Relaxed structures from a DFT study of the gas-phase reaction Hf(CH3O)3Cp + Si(NH2)4 → Hf(CH3O)2(NH2)Cp + Si(NH2)3(OCH3); second reactant: a molecular model of an amino group, surface modeled: silicon nitride

They can include metastable forms and fragments. Learned potentials proposed many of the starting structures.

A free molecule (7 C, 13 H, 1 Hf, 1 N and 2 O atoms, singlet), relaxed in ωB97X-D3(BJ):
24
pbc="F F F"
Hf 0.329 0.3 -0.099
C -1.345 2.748 1.32
H -1.196 2.962 2.394
H -1.214 3.693 0.762
H -2.393 2.417 1.184
O -0.448 1.782 0.88
C 2.49 -1.303 1.791
H 2.578 -1.04 2.861
H 2.119 -2.345 1.728
H 3.503 -1.278 1.349
O 1.638 -0.422 1.134
C -2.011 -0.404 -0.705
H -2.819 0.286 -0.465
C -1.276 -0.438 -1.914
H -1.424 0.218 -2.772
C -0.298 -1.464 -1.805
H 0.436 -1.733 -2.565
C -0.429 -2.061 -0.529
H 0.189 -2.866 -0.13
C -1.48 -1.399 0.159
H -1.816 -1.612 1.174
N 1.404 1.144 -1.641
H 1.345 0.973 -2.633
H 2.118 1.843 -1.477

An intermediate (8 C, 22 H, 1 Hf, 4 N, 3 O and 1 Si atoms, singlet), relaxed in ωB97X-D3(BJ):
39
pbc="F F F"
Hf -0.632 -0.301 0.282
C 1.918 1.52 1.171
H 2.972 1.443 1.494
H 1.292 1.697 2.056
H 1.826 2.401 0.51
O 1.512 0.332 0.531
C -1.997 2.448 1.312
H -2.627 2.172 2.179
H -1.521 3.419 1.546
H -2.673 2.61 0.448
O -1.04 1.477 1.047
C 0.451 -1.095 3.077
H 0.3 -1.886 3.836
H 1.526 -1.083 2.81
H 0.219 -0.123 3.555
O -0.359 -1.324 1.963
C -2.756 -1.711 0.402
H -2.94 -2.214 1.35
C -3.169 -0.402 0.062
H -3.756 0.266 0.69
C -2.662 -0.103 -1.229
H -2.79 0.839 -1.762
C -1.927 -1.225 -1.681
H -1.383 -1.302 -2.624
C -1.985 -2.219 -0.668
H -1.505 -3.197 -0.697
N 3.446 0.445 -1.145
H 4.077 0.391 -1.925
H 3.89 0.733 -0.291
Si 1.818 -0.073 -1.289
N 1.1 -1.609 -0.711
H 0.92 -2.304 -1.421
H 1.51 -2.028 0.114
N 1.825 -0.591 -3.006
H 1.979 0.137 -3.693
H 2.445 -1.358 -3.237
N 0.359 0.953 -1.514
H -0.013 0.992 -2.452
H 0.351 1.873 -1.093

The reactants' complex (8 C, 22 H, 1 Hf, 4 N, 3 O and 1 Si atoms, singlet), relaxed in ωB97X-D3(BJ):
39
pbc="F F F"
Hf -0.204 0.343 -0.023
C 0.058 1.255 2.931
H 0.201 0.867 3.958
H -0.764 1.999 2.98
H 0.977 1.811 2.654
O -0.22 0.216 2.041
C 1.97 2.66 -0.618
H 2.238 2.652 -1.693
H 1.271 3.504 -0.458
H 2.893 2.885 -0.049
O 1.427 1.444 -0.223
C 0.759 -0.448 -2.836
H 1.74 0.013 -2.598
H 0.187 0.304 -3.419
H 0.951 -1.302 -3.516
O 0.074 -0.863 -1.693
C -2.318 1.642 0.589
H -2.633 1.601 1.631
C -1.412 2.57 0.033
H -0.917 3.381 0.568
C -1.244 2.248 -1.344
H -0.597 2.768 -2.05
C -2.044 1.123 -1.629
H -2.107 0.607 -2.586
C -2.693 0.731 -0.43
H -3.386 -0.104 -0.32
N 1.539 -1.26 0.595
H 2.261 -1.227 -0.109
H 1.861 -0.888 1.477
Si 0.455 -2.626 0.582
N 0.729 -3.543 1.996
H 1.107 -3.106 2.821
H 0.14 -4.328 2.228
N -1.113 -1.818 0.519
H -1.568 -1.689 1.415
H -1.754 -2.182 -0.173
N 0.54 -3.643 -0.774
H 1.213 -4.392 -0.807
H 0.382 -3.204 -1.671
